Relaxed structures: In0.3125Ga0.6875Sb/GaSb on In0.3125Ga0.6875Sb(001)

Each layer is strained to the substrate's lattice, and an alloy is one quasirandom cell.

A superlattice of the two layers (Ga39In9Sb48), relaxed in r2SCAN:
96
Lattice="8.8247 0 0 0 8.8247 0 0 0 36.6972" pbc="T T T"
In 0.026 4.426 0.846
Ga 4.382 4.436 0.843
In 0.033 8.809 0.84
In 4.383 8.815 0.844
Sb 6.527 4.499 2.391
Sb 2.292 4.411 2.5
Sb 6.621 8.736 2.479
Sb 2.208 0.007 2.588
In 6.607 2.228 4.02
Ga 2.223 6.601 4.033
Ga 6.602 6.595 3.996
Ga 2.226 2.228 4.05
Sb 4.434 6.615 5.525
Sb 8.803 6.6 5.5
Sb 0.082 2.218 5.611
Sb 4.336 2.206 5.636
Ga 4.418 4.444 7.058
Ga 8.818 4.443 7.055
Ga 4.417 8.79 7.059
Ga 8.818 8.789 7.055
Sb 2.206 4.506 8.508
Sb 2.217 8.725 8.53
Sb 6.602 0.001 8.588
Sb 6.617 4.413 8.565
In 2.225 2.217 10.104
Ga 6.596 2.224 10.095
Ga 2.226 6.6 10.082
Ga 6.6 6.603 10.084
Sb 0.014 6.616 11.525
Sb 8.727 2.203 11.644
Sb 4.399 6.54 11.61
Sb 4.504 2.3 11.727
In 0.007 4.453 13.274
Ga 4.412 4.461 13.267
In 0.009 8.78 13.278
In 4.409 8.793 13.273
Sb 6.529 4.531 14.849
Sb 2.299 4.417 14.898
Sb 6.619 8.708 14.946
Sb 2.212 0.003 14.994
Ga 2.232 2.232 16.449
In 6.606 2.233 16.436
Ga 2.228 6.598 16.448
Ga 6.599 6.592 16.49
Sb 0.012 6.593 17.948
Sb 0.091 2.229 18.01
Sb 4.402 6.613 17.99
Sb 4.331 2.21 18.051
Ga 0.022 4.428 19.497
Ga 4.392 4.427 19.508
Ga 0.021 8.81 19.455
Ga 4.392 8.809 19.498
Sb 2.204 4.431 21.014
Sb 6.622 4.413 20.969
Sb 2.197 8.805 20.996
Sb 6.628 8.824 20.953
Ga 2.203 2.203 22.472
Ga 6.623 2.203 22.46
Ga 2.203 6.621 22.504
Ga 6.623 6.621 22.462
Sb 4.416 2.203 23.957
Sb 8.822 2.205 23.963
Sb 4.422 6.621 23.969
Sb 8.816 6.62 23.974
Ga 4.416 0.002 25.456
Ga 8.821 0.002 25.457
Ga 4.416 4.41 25.456
Ga 8.821 4.41 25.456
Sb 2.205 0 26.943
Sb 6.619 0.001 26.948
Sb 2.204 4.412 26.947
Sb 6.62 4.41 26.952
Ga 2.203 2.203 28.438
Ga 6.621 2.203 28.438
Ga 2.204 6.621 28.439
Ga 6.621 6.621 28.439
Sb 4.414 2.203 29.919
Sb 8.822 2.197 29.934
Sb 4.413 6.621 29.925
Sb 8.823 6.627 29.939
Ga 4.415 0.003 31.414
Ga 4.415 4.408 31.404
Ga 8.821 4.409 31.412
Ga 8.821 0.003 31.452
Sb 2.229 0.009 32.922
Sb 6.595 0.002 32.94
Sb 2.209 4.403 32.882
Sb 6.614 4.409 32.9
Ga 2.228 2.226 34.41
Ga 6.595 2.225 34.421
Ga 2.226 6.6 34.368
Ga 6.595 6.599 34.411
Sb 0.022 6.614 35.823
Sb 0.005 2.209 35.859
Sb 4.385 6.532 35.914
Sb 4.405 2.3 35.952
